Relaxed structures from a DFT study of Al on Si's site at the coherent twin boundary on (111) in Si (Fd-3m)

They can include metastable forms, forms that only their symmetry keeps from distorting, and reference structures, such as a clean host or a free molecule. Many lattices were held, and may come from another functional. Learned potentials proposed many of the starting structures, and made any amorphous part.

A periodic cell with the fault and a point defect at one site (1 Al and 287 Si atoms), relaxed in r2SCAN:
288
Lattice="11.54 -6.6626 0 0 13.3252 0 0 0 37.7229" pbc="T T T"
Si 5.77 -3.326 2.34
Si 9.62 -3.333 2.339
Si 0.001 0.001 2.342
Si 3.846 0.003 2.312
Si 7.692 0.001 2.342
Si 1.925 3.33 2.313
Si 5.768 3.33 2.313
Si 9.612 3.33 2.34
Si 0.004 6.661 2.339
Si 3.846 6.661 2.342
Si 7.689 6.661 2.339
Si 1.923 9.999 2.34
Si 7.693 -4.442 3.123
Si 1.928 -1.105 3.128
Si 5.765 -1.104 3.128
Si 9.618 -1.111 3.125
Si 0.006 2.223 3.128
Si 3.847 2.221 3.061
Si 7.686 2.223 3.129
Si 1.925 5.546 3.128
Si 5.768 5.546 3.128
Si 9.615 5.552 3.125
Si 0 8.884 3.123
Si 3.846 8.885 3.125
Si 11.525 -4.454 5.487
Si 7.693 -4.442 5.479
Si 5.788 -1.117 5.487
Si 9.621 -1.113 5.481
Al 3.846 2.221 5.474
Si 7.707 2.209 5.488
Si 9.612 5.55 5.481
Si 1.926 5.571 5.487
Si 5.766 5.571 5.486
Si 0 8.883 5.479
Si 3.847 8.889 5.481
Si 1.905 12.209 5.487
Si 3.846 -2.213 6.262
Si 7.703 -2.232 6.264
Si 1.874 1.083 6.288
Si 5.818 1.082 6.288
Si 9.631 1.107 6.264
Si 0.007 4.438 6.263
Si 7.686 4.438 6.262
Si 11.53 4.431 6.264
Si 3.846 4.498 6.288
Si 1.919 7.786 6.264
Si 5.774 7.786 6.264
Si 9.602 7.77 6.264
Si 3.846 -2.219 8.616
Si 7.696 -2.221 8.619
Si 1.903 1.099 8.624
Si 5.789 1.098 8.624
Si 9.617 1.108 8.618
Si 0.002 4.44 8.617
Si 7.69 4.44 8.616
Si 11.537 4.442 8.618
Si 3.846 4.464 8.624
Si 1.925 7.774 8.619
Si 5.768 7.775 8.619
Si 9.616 7.771 8.619
Si 5.771 -3.329 9.409
Si 9.618 -3.333 9.409
Si 3.846 0.004 9.403
Si 7.702 -0.006 9.43
Si 1.927 3.328 9.404
Si 5.765 3.328 9.404
Si 9.615 3.329 9.409
Si 0.002 6.662 9.409
Si 3.847 6.672 9.43
Si 7.691 6.662 9.409
Si 11.531 6.657 9.43
Si 1.922 9.996 9.409
Si 5.77 -3.331 11.782
Si 9.617 -3.333 11.782
Si 3.846 -0.002 11.776
Si 7.7 -0.005 11.795
Si 1.923 3.331 11.777
Si 5.77 3.33 11.777
Si 9.616 3.33 11.782
Si 0.001 6.662 11.782
Si 3.847 6.67 11.795
Si 7.692 6.662 11.782
Si 11.532 6.658 11.796
Si 1.922 9.994 11.782
Si 3.846 -2.22 12.571
Si 7.694 -2.225 12.578
Si 1.923 1.109 12.57
Si 5.77 1.109 12.571
Si 9.62 1.111 12.578
Si 0.001 4.44 12.572
Si 3.847 4.441 12.57
Si 7.691 4.44 12.571
Si 11.538 4.437 12.578
Si 1.921 7.775 12.578
Si 5.772 7.775 12.578
Si 9.612 7.774 12.578
Si 9.615 -5.552 14.929
Si 3.846 -2.222 14.924
Si 7.693 -2.224 14.929
Si 1.923 1.11 14.923
Si 5.769 1.11 14.923
Si 9.618 1.111 14.929
Si 0 4.441 14.924
Si 3.847 4.441 14.922
Si 7.693 4.441 14.923
Si 1.921 7.773 14.929
Si 5.772 7.774 14.929
Si 0 11.101 14.929
Si 7.693 -4.442 15.717
Si 1.923 -1.111 15.709
Si 5.769 -1.111 15.709
Si 9.617 -1.111 15.71
Si 0 2.22 15.709
Si 3.846 2.22 15.708
Si 7.692 2.22 15.709
Si 1.923 5.551 15.709
Si 5.77 5.551 15.709
Si 9.616 5.551 15.71
Si 0 8.883 15.717
Si 3.846 8.883 15.71
Si 7.693 -4.442 18.069
Si 1.923 -1.111 18.063
Si 5.77 -1.111 18.063
Si 9.617 -1.111 18.064
Si 0 2.22 18.063
Si 3.847 2.22 18.063
Si 7.693 2.22 18.063
Si 1.923 5.551 18.063
Si 5.77 5.551 18.063
Si 9.616 5.551 18.064
Si 0 8.883 18.069
Si 3.847 8.883 18.064
Si 9.617 -3.332 18.85
Si 0 -0.001 18.848
Si 3.847 -0.001 18.848
Si 7.693 -0.001 18.848
Si 1.923 3.33 18.848
Si 5.77 3.33 18.848
Si 9.616 3.331 18.85
Si 0 6.661 18.85
Si 3.847 6.662 18.848
Si 7.693 6.661 18.85
Si 5.769 -3.331 18.85
Si 1.924 9.994 18.85
Si 5.77 -3.332 21.204
Si 9.617 -3.332 21.204
Si 0 -0.001 21.202
Si 3.847 -0.001 21.202
Si 7.693 -0.001 21.202
Si 1.924 3.33 21.202
Si 5.77 3.33 21.202
Si 9.616 3.331 21.204
Si 0 6.661 21.204
Si 3.847 6.662 21.202
Si 7.693 6.661 21.204
Si 1.924 9.993 21.204
Si 9.617 -5.553 21.987
Si 3.847 -2.221 21.988
Si 7.694 -2.221 21.987
Si 1.923 1.11 21.987
Si 5.77 1.11 21.987
Si 9.617 1.109 21.987
Si 0.001 4.441 21.988
Si 3.847 4.441 21.987
Si 7.693 4.441 21.988
Si 1.924 7.772 21.988
Si 5.77 7.772 21.988
Si 0 11.104 21.987
Si 9.617 -5.553 24.341
Si 3.847 -2.221 24.342
Si 7.693 -2.221 24.341
Si 1.924 1.11 24.341
Si 5.77 1.11 24.341
Si 9.617 1.11 24.341
Si 0 4.441 24.341
Si 3.847 4.441 24.341
Si 7.693 4.441 24.341
Si 1.924 7.772 24.342
Si 5.77 7.772 24.342
Si 0 11.104 24.341
Si 7.694 -4.442 25.125
Si 1.924 -1.111 25.126
Si 5.77 -1.111 25.126
Si 9.617 -1.111 25.125
Si 0 2.22 25.125
Si 3.847 2.22 25.126
Si 7.693 2.22 25.125
Si 1.923 5.551 25.126
Si 5.77 5.551 25.126
Si 9.617 5.551 25.125
Si 0 8.883 25.125
Si 3.847 8.883 25.126
Si 7.693 -4.442 27.477
Si 1.924 -1.111 27.477
Si 5.77 -1.111 27.477
Si 9.617 -1.111 27.477
Si 0 2.221 27.477
Si 3.847 2.22 27.478
Si 7.693 2.221 27.477
Si 1.923 5.551 27.477
Si 5.77 5.551 27.477
Si 9.617 5.552 27.477
Si 0 8.883 27.477
Si 3.847 8.883 27.478
Si 5.77 -3.332 28.266
Si 9.617 -3.332 28.266
Si 0.001 0 28.264
Si 3.847 0 28.267
Si 7.693 0 28.264
Si 1.924 3.331 28.266
Si 5.77 3.331 28.267
Si 9.617 3.331 28.265
Si 0 6.662 28.266
Si 3.847 6.662 28.265
Si 7.694 6.662 28.266
Si 1.923 9.993 28.266
Si 5.77 -3.332 30.639
Si 9.616 -3.332 30.638
Si 0.001 0 30.636
Si 3.847 0 30.639
Si 7.692 0 30.636
Si 1.924 3.331 30.639
Si 5.77 3.331 30.64
Si 9.617 3.331 30.638
Si 0 6.663 30.639
Si 3.847 6.661 30.636
Si 7.694 6.663 30.638
Si 1.923 9.993 30.639
Si 7.693 -4.442 31.428
Si 1.923 -1.111 31.427
Si 5.77 -1.111 31.427
Si 9.614 -1.11 31.424
Si 0 2.22 31.427
Si 3.847 2.221 31.429
Si 7.694 2.22 31.427
Si 1.923 5.552 31.427
Si 5.77 5.552 31.427
Si 9.619 5.553 31.424
Si 0 8.883 31.428
Si 3.847 8.881 31.425
Si 7.693 -4.442 33.781
Si 1.923 -1.111 33.779
Si 5.77 -1.111 33.779
Si 9.613 -1.108 33.775
Si -0.001 2.221 33.779
Si 3.847 2.221 33.782
Si 7.694 2.221 33.779
Si 1.923 5.553 33.779
Si 5.77 5.553 33.779
Si 9.62 5.554 33.775
Si 0 8.884 33.781
Si 3.846 8.879 33.775
Si 9.617 -5.552 34.566
Si 7.693 -2.221 34.566
Si 11.535 -2.218 34.555
Si 1.922 1.11 34.565
Si 5.771 1.11 34.565
Si 9.616 1.11 34.566
Si 3.846 4.443 34.565
Si 7.698 4.445 34.555
Si 1.923 7.772 34.566
Si 5.77 7.772 34.566
Si 0 11.105 34.566
Si 3.847 11.098 34.555
Si 9.617 -5.552 36.921
Si 7.692 -2.22 36.921
Si 11.532 -2.216 36.906
Si 1.923 1.111 36.919
Si 5.77 1.11 36.919
Si 9.616 1.111 36.921
Si 3.846 4.441 36.92
Si 7.701 4.446 36.906
Si 1.923 7.773 36.922
Si 5.77 7.773 36.922
Si 0 11.105 36.921
Si 3.847 11.095 36.906
Si 5.769 -3.331 37.706
Si 9.617 -3.33 37.706
Si 0 0.001 37.709
Si 3.846 -0.015 37.69
Si 7.693 0.001 37.708
Si 1.909 3.339 37.69
Si 5.783 3.339 37.69
Si 9.616 3.333 37.706
Si -0.001 6.662 37.706
Si 3.846 6.662 37.708
Si 7.694 6.662 37.705
Si 1.924 9.994 37.706

A periodic cell with the fault and a point defect at one site (1 Al and 287 Si atoms), relaxed in r2SCAN:
288
Lattice="11.54 -6.6626 0 0 13.3252 0 0 0 37.7229" pbc="T T T"
Si 9.602 -3.328 2.341
Si 3.846 -0.056 2.315
Si 0.007 0.005 2.342
Si 7.685 0.005 2.342
Si 11.53 0.011 2.341
Si 9.63 3.334 2.341
Si 1.873 3.36 2.315
Si 5.819 3.36 2.315
Si 3.846 6.655 2.342
Si 7.702 6.674 2.341
Si 1.918 9.981 2.341
Si 5.774 9.981 2.341
Si 7.693 -4.441 3.125
Si 11.525 -4.429 3.118
Si 5.765 -1.128 3.118
Si 9.611 -1.107 3.123
Al 3.846 2.221 3.128
Si 7.707 2.234 3.118
Si 1.905 5.559 3.118
Si 5.787 5.559 3.118
Si 9.621 5.556 3.123
Si -0.001 8.884 3.125
Si 3.846 8.878 3.123
Si 1.926 12.197 3.118
Si 7.691 -4.441 5.481
Si 1.924 -1.103 5.477
Si 5.765 -1.103 5.477
Si 9.613 -1.109 5.479
Si 0.005 2.221 5.477
Si 3.845 2.222 5.542
Si 7.685 2.221 5.476
Si 11.538 2.222 5.481
Si 1.925 5.547 5.477
Si 5.764 5.547 5.477
Si 9.616 5.554 5.479
Si 3.845 8.883 5.479
Si 9.619 -5.549 6.264
Si 3.845 -2.219 6.264
Si 7.687 -2.217 6.264
Si 11.539 -2.22 6.263
Si 1.924 1.113 6.289
Si 5.766 1.113 6.289
Si 9.61 1.114 6.264
Si 3.845 4.44 6.289
Si 7.691 4.442 6.263
Si 1.921 7.769 6.264
Si 5.768 7.769 6.264
Si 0.002 11.108 6.264
Si 3.844 -2.219 8.618
Si 7.692 -2.219 8.618
Si 11.538 -2.221 8.617
Si 1.908 1.104 8.633
Si 5.781 1.104 8.632
Si 9.614 1.11 8.618
Si 7.69 4.442 8.617
Si 11.537 4.443 8.618
Si 3.844 4.458 8.633
Si 1.922 7.775 8.618
Si 5.766 7.775 8.618
Si 9.614 7.772 8.618
Si 5.768 -3.33 9.408
Si 9.614 -3.332 9.407
Si 3.844 0.002 9.409
Si 7.699 -0.004 9.422
Si 11.539 0.001 9.408
Si 1.922 3.332 9.409
Si 5.767 3.332 9.409
Si 9.614 3.331 9.407
Si 3.844 6.672 9.423
Si 7.689 6.664 9.407
Si 11.53 6.659 9.423
Si 1.92 9.996 9.407
Si 5.768 -3.33 11.781
Si 9.615 -3.332 11.781
Si 3.845 0 11.782
Si 7.696 -0.002 11.791
Si 11.539 0 11.781
Si 1.92 3.332 11.781
Si 5.769 3.333 11.782
Si 9.614 3.331 11.781
Si 3.844 6.669 11.791
Si 7.69 6.663 11.781
Si 11.533 6.661 11.791
Si 1.921 9.995 11.781
Si 3.844 -2.22 12.571
Si 7.692 -2.223 12.574
Si 11.537 -2.22 12.571
Si 1.92 1.111 12.571
Si 5.769 1.111 12.571
Si 9.617 1.111 12.574
Si 3.844 4.443 12.571
Si 7.691 4.442 12.571
Si 11.537 4.44 12.574
Si 1.919 7.776 12.574
Si 5.769 7.776 12.574
Si 9.611 7.774 12.574
Si 9.613 -5.551 14.926
Si 3.845 -2.221 14.923
Si 7.692 -2.222 14.926
Si 11.538 -2.221 14.923
Si 1.922 1.111 14.923
Si 5.768 1.111 14.923
Si 9.616 1.111 14.926
Si 3.845 4.442 14.923
Si 7.692 4.442 14.923
Si 11.538 4.44 14.926
Si 1.92 7.774 14.926
Si 5.77 7.774 14.926
Si 7.692 -4.442 15.712
Si 11.538 -4.442 15.708
Si 1.922 -1.11 15.708
Si 5.768 -1.11 15.708
Si 9.615 -1.11 15.709
Si 3.845 2.221 15.708
Si 7.692 2.221 15.708
Si 11.538 2.221 15.712
Si 1.921 5.552 15.708
Si 5.768 5.552 15.708
Si 9.615 5.552 15.709
Si 3.845 8.884 15.709
Si 7.692 -4.442 18.065
Si 1.923 -1.111 18.062
Si 5.769 -1.111 18.062
Si 9.616 -1.111 18.063
Si -0.001 2.221 18.062
Si 3.846 2.221 18.062
Si 7.692 2.221 18.062
Si 1.922 5.552 18.062
Si 5.769 5.552 18.062
Si 9.616 5.552 18.063
Si -0.001 8.883 18.065
Si 3.846 8.883 18.062
Si 5.769 -3.331 18.848
Si 9.616 -3.332 18.848
Si -0.001 0 18.847
Si 3.846 0 18.847
Si 7.693 0 18.847
Si 1.923 3.331 18.848
Si 5.769 3.331 18.848
Si 9.616 3.331 18.848
Si -0.001 6.662 18.848
Si 3.846 6.662 18.847
Si 7.693 6.662 18.848
Si 1.923 9.994 18.848
Si 5.77 -3.332 21.202
Si 9.617 -3.332 21.202
Si 0.001 -0.001 21.202
Si 3.847 -0.001 21.202
Si 7.693 -0.001 21.201
Si 1.924 3.331 21.202
Si 5.77 3.33 21.202
Si 9.617 3.331 21.202
Si 0 6.662 21.202
Si 3.847 6.662 21.202
Si 7.694 6.662 21.202
Si 1.924 9.993 21.202
Si 9.617 -5.553 21.987
Si 3.847 -2.222 21.987
Si 7.694 -2.222 21.987
Si 1.924 1.11 21.987
Si 5.77 1.11 21.987
Si 9.617 1.11 21.987
Si 0.001 4.441 21.987
Si 3.847 4.441 21.987
Si 7.694 4.441 21.987
Si 1.924 7.772 21.987
Si 5.77 7.772 21.987
Si 0.001 11.104 21.987
Si 9.618 -5.554 24.341
Si 3.848 -2.222 24.34
Si 7.695 -2.222 24.341
Si 1.925 1.109 24.341
Si 5.771 1.109 24.341
Si 9.618 1.109 24.341
Si 0.001 4.44 24.34
Si 3.848 4.44 24.341
Si 7.695 4.44 24.34
Si 1.925 7.771 24.341
Si 5.771 7.771 24.341
Si 0.002 11.103 24.341
Si 7.695 -4.443 25.125
Si 1.925 -1.112 25.125
Si 5.771 -1.112 25.125
Si 9.618 -1.112 25.125
Si 0.002 2.22 25.125
Si 3.848 2.219 25.126
Si 7.695 2.22 25.125
Si 1.925 5.55 25.125
Si 5.772 5.55 25.125
Si 9.618 5.551 25.125
Si 0.002 8.882 25.125
Si 3.848 8.882 25.125
Si 7.696 -4.443 27.477
Si 1.926 -1.112 27.477
Si 5.771 -1.112 27.477
Si 9.618 -1.112 27.477
Si 0.002 2.22 27.477
Si 3.849 2.219 27.478
Si 7.695 2.22 27.477
Si 5.773 5.55 27.477
Si 1.925 5.55 27.477
Si 9.619 5.551 27.477
Si 0.002 8.882 27.477
Si 3.849 8.882 27.477
Si 5.772 -3.333 28.266
Si 9.619 -3.333 28.266
Si 0.003 -0.001 28.263
Si 3.849 -0.002 28.267
Si 7.694 -0.001 28.264
Si 1.926 3.33 28.267
Si 5.772 3.33 28.267
Si 9.619 3.33 28.266
Si 0.002 6.661 28.266
Si 3.849 6.66 28.263
Si 7.696 6.661 28.266
Si 1.925 9.992 28.266
Si 5.772 -3.333 30.639
Si 9.619 -3.332 30.638
Si 0.005 0 30.634
Si 3.849 -0.001 30.64
Si 7.693 0 30.635
Si 1.926 3.33 30.64
Si 5.772 3.33 30.64
Si 9.619 3.331 30.639
Si 0.002 6.662 30.639
Si 3.849 6.658 30.634
Si 7.696 6.662 30.639
Si 1.926 9.992 30.639
Si 7.696 -4.443 31.428
Si 1.925 -1.112 31.428
Si 5.772 -1.112 31.428
Si 9.615 -1.109 31.423
Si 0.002 2.22 31.428
Si 3.849 2.22 31.431
Si 7.696 2.219 31.428
Si 1.926 5.551 31.428
Si 5.772 5.551 31.428
Si 9.623 5.553 31.423
Si 0.002 8.882 31.428
Si 3.849 8.878 31.423
Si 7.695 -4.442 33.781
Si 1.927 -1.11 33.78
Si 5.77 -1.111 33.78
Si 9.611 -1.107 33.773
Si 0.003 2.222 33.78
Si 3.849 2.221 33.785
Si 7.694 2.221 33.78
Si 1.925 5.55 33.78
Si 5.772 5.551 33.78
Si 9.626 5.556 33.773
Si 0.002 8.883 33.781
Si 3.849 8.875 33.772
Si 9.62 -5.551 34.566
Si 7.693 -2.221 34.566
Si 11.532 -2.216 34.553
Si 1.925 1.11 34.571
Si 5.772 1.11 34.571
Si 9.617 1.111 34.566
Si 3.849 4.442 34.571
Si 7.704 4.447 34.553
Si 1.924 7.771 34.566
Si 5.772 7.771 34.566
Si 0.004 11.105 34.566
Si 3.848 11.093 34.553
Si 9.619 -5.55 36.922
Si 7.692 -2.22 36.922
Si 11.533 -2.216 36.901
Si 1.928 1.113 36.926
Si 5.767 1.113 36.927
Si 9.616 1.112 36.921
Si 3.848 4.437 36.926
Si 7.702 4.447 36.901
Si 1.924 7.771 36.921
Si 5.771 7.771 36.921
Si 0.003 11.106 36.922
Si 3.847 11.096 36.901
Si 9.617 -3.329 37.707
Si 0.003 0.002 37.709
Si 3.847 -0.022 37.7
Si 7.692 0.002 37.709
Si 11.538 0 37.707
Si 1.905 3.343 37.7
Si 5.79 3.343 37.7
Si 9.618 3.334 37.707
Si 3.847 6.66 37.709
Si 7.697 6.663 37.707
Si 1.926 9.992 37.707
Si 5.769 9.992 37.707

A periodic cell with the fault and a point defect at one site (1 Al and 287 Si atoms), relaxed in r2SCAN:
288
Lattice="11.54 -6.6626 0 0 13.3252 0 0 0 37.7229" pbc="T T T"
Si 5.77 -3.33 2.34
Si 9.622 -3.336 2.336
Si 3.84 -0.001 2.336
Si 7.694 0 2.342
Si 1.918 3.326 2.336
Si 5.772 3.332 2.339
Si 9.619 3.338 2.337
Si 0.001 6.661 2.34
Si 3.847 6.663 2.342
Si 7.7 6.661 2.336
Si 1.922 10.001 2.337
Si 0 0.001 2.404
Si 7.695 -4.443 3.123
Si 5.766 -1.108 3.125
Si 9.617 -1.115 3.125
Si 3.845 2.221 3.123
Si 7.697 2.223 3.125
Si 1.923 5.547 3.125
Si 5.774 5.554 3.125
Si 0 8.885 3.122
Si 3.844 8.886 3.125
Si 1.922 -1.109 3.151
Si 0 2.219 3.152
Si 9.619 5.553 3.152
Si 7.694 -4.442 5.479
Si 1.937 -1.118 5.497
Si 5.77 -1.111 5.481
Si 9.618 -1.11 5.481
Si 0 2.237 5.497
Si 3.846 2.221 5.479
Si 7.693 2.221 5.482
Si 9.604 5.544 5.497
Si 1.923 5.553 5.481
Si 5.771 5.551 5.481
Si 0.001 8.884 5.479
Si 3.849 8.884 5.482
Si 9.617 -5.552 6.267
Si 3.855 -2.225 6.281
Si 7.695 -2.221 6.266
Si 1.923 1.11 6.268
Si 5.769 1.11 6.266
Si 9.617 1.112 6.266
Si 3.846 4.442 6.266
Si 7.686 4.437 6.281
Si 0.001 4.451 6.281
Si 1.924 7.774 6.266
Si 5.771 7.773 6.266
Si 0 11.105 6.267
Si 9.616 -5.551 8.62
Si 3.852 -2.224 8.629
Si 7.694 -2.221 8.619
Si 1.925 1.111 8.62
Si 5.77 1.11 8.619
Si 9.617 1.111 8.619
Si 0 4.448 8.629
Si 3.847 4.442 8.619
Si 7.689 4.439 8.629
Si 1.924 7.774 8.619
Si 5.771 7.773 8.619
Si 0.001 11.103 8.619
Si 5.775 -3.333 9.415
Si 9.617 -3.33 9.41
Si 0 0 9.407
Si 3.848 0 9.41
Si 7.694 0 9.409
Si 1.924 3.332 9.41
Si 5.766 3.329 9.415
Si 9.617 3.331 9.41
Si 0.001 6.668 9.415
Si 3.847 6.663 9.408
Si 7.693 6.662 9.41
Si 1.924 9.994 9.41
Si 5.772 -3.332 11.786
Si 9.617 -3.331 11.783
Si 0 0 11.78
Si 3.847 0 11.783
Si 7.694 0 11.782
Si 1.924 3.332 11.783
Si 5.769 3.331 11.786
Si 9.617 3.331 11.782
Si 0.001 6.665 11.786
Si 3.847 6.663 11.781
Si 7.694 6.663 11.782
Si 1.924 9.994 11.782
Si 9.617 -5.552 12.57
Si 3.847 -2.221 12.571
Si 7.695 -2.22 12.573
Si 1.924 1.111 12.571
Si 5.771 1.11 12.573
Si 9.616 1.111 12.573
Si 0.001 4.442 12.571
Si 3.846 4.443 12.573
Si 7.694 4.442 12.571
Si 1.925 7.774 12.573
Si 5.771 7.772 12.573
Si 0.001 11.105 12.57
Si 9.617 -5.552 14.923
Si 3.847 -2.221 14.923
Si 7.694 -2.22 14.924
Si 1.924 1.111 14.923
Si 5.771 1.11 14.924
Si 9.617 1.111 14.924
Si 0.001 4.442 14.923
Si 3.847 4.442 14.924
Si 7.694 4.442 14.923
Si 1.924 7.773 14.924
Si 5.77 7.773 14.924
Si 0.001 11.105 14.922
Si 7.694 -4.442 15.707
Si 1.924 -1.11 15.707
Si 5.77 -1.11 15.708
Si 9.618 -1.11 15.708
Si 0.001 2.221 15.707
Si 3.847 2.221 15.707
Si 7.694 2.221 15.708
Si 1.924 5.552 15.708
Si 5.771 5.552 15.708
Si 9.617 5.552 15.707
Si 0.001 8.884 15.707
Si 3.848 8.884 15.708
Si 7.694 -4.441 18.062
Si 1.924 -1.11 18.061
Si 5.77 -1.11 18.062
Si 9.617 -1.11 18.062
Si 0 2.221 18.061
Si 3.847 2.221 18.061
Si 7.694 2.221 18.062
Si 1.924 5.552 18.062
Si 5.771 5.552 18.062
Si 9.617 5.552 18.061
Si 0 8.884 18.061
Si 3.847 8.884 18.062
Si 5.77 -3.331 18.847
Si 9.617 -3.331 18.847
Si 0 0 18.846
Si 3.847 0 18.846
Si 7.694 0 18.846
Si 1.924 3.331 18.846
Si 5.77 3.332 18.846
Si 9.617 3.332 18.846
Si 0.001 6.663 18.847
Si 3.847 6.663 18.846
Si 7.694 6.663 18.846
Si 1.924 9.994 18.846
Si 5.77 -3.331 21.201
Si 9.617 -3.331 21.201
Si 0 0 21.201
Si 3.847 0 21.2
Si 7.693 0 21.201
Si 1.923 3.331 21.2
Si 5.77 3.332 21.2
Si 9.617 3.332 21.2
Si 0 6.663 21.201
Si 3.847 6.663 21.2
Si 7.694 6.663 21.2
Si 1.923 9.994 21.2
Si 9.617 -5.552 21.986
Si 3.847 -2.221 21.986
Si 7.693 -2.221 21.985
Si 1.923 1.111 21.986
Si 5.77 1.111 21.985
Si 9.617 1.111 21.985
Si 0 4.442 21.986
Si 3.847 4.442 21.985
Si 7.694 4.442 21.985
Si 1.923 7.773 21.985
Si 5.77 7.773 21.985
Si 0 11.105 21.985
Si 9.617 -5.552 24.34
Si 3.846 -2.221 24.34
Si 7.693 -2.221 24.339
Si 1.923 1.111 24.34
Si 5.77 1.111 24.338
Si 9.617 1.11 24.338
Si 0 4.442 24.34
Si 3.847 4.442 24.338
Si 7.694 4.442 24.339
Si 1.923 7.773 24.339
Si 5.77 7.774 24.338
Si 0 11.104 24.339
Si 7.693 -4.442 25.124
Si 1.923 -1.11 25.124
Si 5.77 -1.11 25.123
Si 9.616 -1.11 25.123
Si 0 2.221 25.125
Si 3.847 2.221 25.124
Si 7.694 2.221 25.122
Si 1.924 5.552 25.123
Si 5.77 5.553 25.122
Si 9.617 5.552 25.124
Si 0 8.884 25.124
Si 3.846 8.883 25.122
Si 7.693 -4.442 27.476
Si 1.922 -1.11 27.476
Si 5.77 -1.109 27.474
Si 9.615 -1.111 27.474
Si 0 2.22 27.477
Si 3.846 2.221 27.476
Si 7.694 2.22 27.474
Si 1.924 5.551 27.474
Si 5.77 5.554 27.474
Si 9.617 5.553 27.476
Si 0 8.884 27.476
Si 3.845 8.883 27.474
Si 5.768 -3.33 28.26
Si 9.617 -3.331 28.265
Si 0 0 28.269
Si 3.846 0 28.265
Si 7.693 0 28.265
Si 1.923 3.332 28.265
Si 5.772 3.333 28.26
Si 9.616 3.332 28.265
Si 0 6.66 28.26
Si 3.847 6.663 28.265
Si 7.693 6.662 28.265
Si 1.924 9.994 28.265
Si 5.764 -3.328 30.63
Si 9.616 -3.332 30.638
Si 0 0 30.643
Si 3.846 0.001 30.637
Si 7.693 0 30.639
Si 1.923 3.331 30.637
Si 5.776 3.335 30.63
Si 9.617 3.332 30.637
Si 0 6.656 30.63
Si 3.847 6.663 30.638
Si 7.694 6.663 30.637
Si 1.923 9.994 30.637
Si 7.685 -4.437 31.415
Si 1.924 -1.111 31.433
Si 5.769 -1.11 31.428
Si 9.616 -1.112 31.428
Si 0 2.221 31.434
Si 3.855 2.226 31.415
Si 7.694 2.222 31.428
Si 1.923 5.551 31.428
Si 5.771 5.553 31.428
Si 9.616 5.552 31.434
Si 0 8.874 31.415
Si 3.845 8.884 31.428
Si 7.685 -4.437 33.761
Si 1.919 -1.107 33.787
Si 5.768 -1.109 33.781
Si 9.616 -1.112 33.782
Si 0 2.216 33.787
Si 3.855 2.226 33.761
Si 7.695 2.222 33.782
Si 1.924 5.551 33.781
Si 5.772 5.553 33.781
Si 9.621 5.555 33.787
Si 0 8.875 33.761
Si 3.845 8.885 33.782
Si 9.597 -5.541 34.561
Si 3.844 -2.219 34.57
Si 7.691 -2.221 34.566
Si 1.943 1.122 34.561
Si 5.77 1.113 34.567
Si 9.618 1.109 34.566
Si 0 4.439 34.569
Si 3.849 4.441 34.567
Si 7.696 4.444 34.57
Si 1.922 7.772 34.567
Si 5.77 7.775 34.567
Si 0 11.082 34.561
Si 9.569 -5.524 36.899
Si 3.839 -2.217 36.926
Si 7.684 -2.209 36.923
Si 1.971 1.139 36.899
Si 5.784 1.113 36.924
Si 9.612 1.097 36.923
Si 0 4.434 36.925
Si 7.702 4.446 36.926
Si 3.856 4.454 36.924
Si 1.928 7.76 36.924
Si 5.756 7.776 36.924
Si 0 11.049 36.899
Si 5.766 -3.328 37.706
Si 9.599 -3.325 37.7
Al 0 0 37.715
Si 3.861 0.013 37.7
Si 7.693 0.001 37.709
Si 1.942 3.338 37.7
Si 5.775 3.335 37.706
Si 9.621 3.312 37.701
Si 0 6.657 37.706
Si 3.847 6.663 37.709
Si 7.679 6.676 37.7
Si 1.919 9.976 37.7
